Relaxed surfaces of Au3Zr (Pmmn)

Miller indices refer to the conventional cell with roughly a = 4.9 Å, b = 6.1 Å, c = 4.8 Å. A slab's termination, or an adsorbate's site, needn't be the most stable one. Unless it was free, the lattice is the bulk crystal's, which may come from another functional.

A (001) slab (12 Au and 4 Zr atoms), relaxed in RPBE:
16
Lattice="4.9048 0 0 0 6.2254 0 0 0 23.3314" pbc="T T F"
Au 1.226 0.042 7.505
Au 1.226 3.07 7.505
Au 3.679 4.669 8.142
Zr 3.679 1.556 8.397
Zr 1.226 4.669 9.845
Au 1.226 1.556 10.105
Au 3.679 3.141 10.764
Au 3.679 6.197 10.764
Au 1.226 0.028 12.567
Au 1.226 3.084 12.567
Au 3.679 4.669 13.227
Zr 3.679 1.556 13.486
Zr 1.226 4.669 14.934
Au 1.226 1.556 15.189
Au 3.679 3.155 15.826
Au 3.679 6.183 15.826

A (001) slab with C added as an adsorbate (24 Au, 1 C and 8 Zr atoms), relaxed in RPBE with the first 16 atoms held:
33
Lattice="4.9048 6.2254 0 -4.9048 6.2254 0 0 0 23.3314" pbc="T T F"
Au 1.226 3.07 6.255
Au -3.679 6.268 6.255
Au 1.226 6.268 6.255
Au 1.226 9.296 6.255
Au -1.226 4.669 6.892
Au 3.679 4.669 6.892
Zr -1.226 1.556 7.147
Zr -1.226 7.782 7.147
Zr -3.679 4.669 8.595
Zr 1.226 4.669 8.595
Au 1.226 1.556 8.855
Au 1.226 7.782 8.855
Au -1.226 3.141 9.514
Au -1.226 6.197 9.514
Au 3.679 6.197 9.514
Au -1.226 9.367 9.514
Au 1.229 3.127 11.31
Au -3.681 6.212 11.31
Au 1.229 6.212 11.31
Au 1.224 9.352 11.31
Au -1.226 4.669 11.936
Au 3.679 4.669 12
Zr 3.679 7.735 12.131
Zr -1.226 7.829 12.131
Au 1.226 1.556 13.792
Zr -3.426 4.669 13.769
Zr 0.974 4.669 13.769
Au 1.226 7.782 13.792
C -1.226 4.669 14.217
Au 3.679 6.078 14.581
Au -1.226 9.486 14.581
Au -1.226 2.613 14.775
Au -1.226 6.725 14.775

A (001) slab (24 Au and 8 Zr atoms), relaxed in RPBE with the first 16 atoms held:
32
Lattice="4.9048 6.2254 0 -4.9048 6.2254 0 0 0 23.3314" pbc="T T F"
Au 1.226 3.07 6.255
Au -3.679 6.268 6.255
Au 1.226 6.268 6.255
Au 1.226 9.296 6.255
Au -1.226 4.669 6.892
Au 3.679 4.669 6.892
Zr -1.226 1.556 7.147
Zr -1.226 7.782 7.147
Zr -3.679 4.669 8.595
Zr 1.226 4.669 8.595
Au 1.226 1.556 8.855
Au 1.226 7.782 8.855
Au -1.226 3.141 9.514
Au -1.226 6.197 9.514
Au 3.679 6.197 9.514
Au -1.226 9.367 9.514
Au 1.226 3.079 11.317
Au -3.678 6.259 11.317
Au 1.226 6.259 11.317
Au 1.227 9.305 11.317
Au -1.226 4.669 11.976
Au 3.679 4.669 11.984
Zr -1.226 7.788 12.241
Zr 3.679 7.775 12.241
Zr -3.677 4.669 13.677
Zr 1.224 4.669 13.677
Au 1.226 1.556 13.949
Au 1.226 7.782 13.949
Au -1.226 3.151 14.576
Au -1.226 6.187 14.576
Au 3.679 6.183 14.592
Au -1.226 9.38 14.592

A (001) slab with CO added as an adsorbate (24 Au, 1 C, 1 O and 8 Zr atoms), relaxed in RPBE with the first 16 atoms held:
34
Lattice="4.9048 6.2254 0 -4.9048 6.2254 0 0 0 23.3314" pbc="T T F"
Au 1.226 3.07 6.255
Au -3.679 6.268 6.255
Au 1.226 6.268 6.255
Au 1.226 9.296 6.255
Au -1.226 4.669 6.892
Au 3.679 4.669 6.892
Zr -1.226 1.556 7.147
Zr -1.226 7.782 7.147
Zr -3.679 4.669 8.595
Zr 1.226 4.669 8.595
Au 1.226 1.556 8.855
Au 1.226 7.782 8.855
Au -1.226 3.141 9.514
Au -1.226 6.197 9.514
Au 3.679 6.197 9.514
Au -1.226 9.367 9.514
Au 1.226 3.105 11.301
Au 1.226 6.236 11.301
Au -3.679 6.263 11.318
Au 1.226 9.304 11.318
Au -1.249 4.671 11.983
Au -1.203 10.896 11.983
Zr -1.226 1.557 12.208
Zr -1.226 7.783 12.208
Zr 1.226 4.673 13.677
Zr -3.679 4.673 13.782
Au 1.226 1.571 13.913
Au 1.226 7.772 13.914
Au -1.205 3.137 14.552
Au -1.205 6.205 14.554
Au 3.657 6.205 14.554
Au -1.247 9.363 14.552
C -3.679 4.676 16.061
O -3.679 4.676 17.218
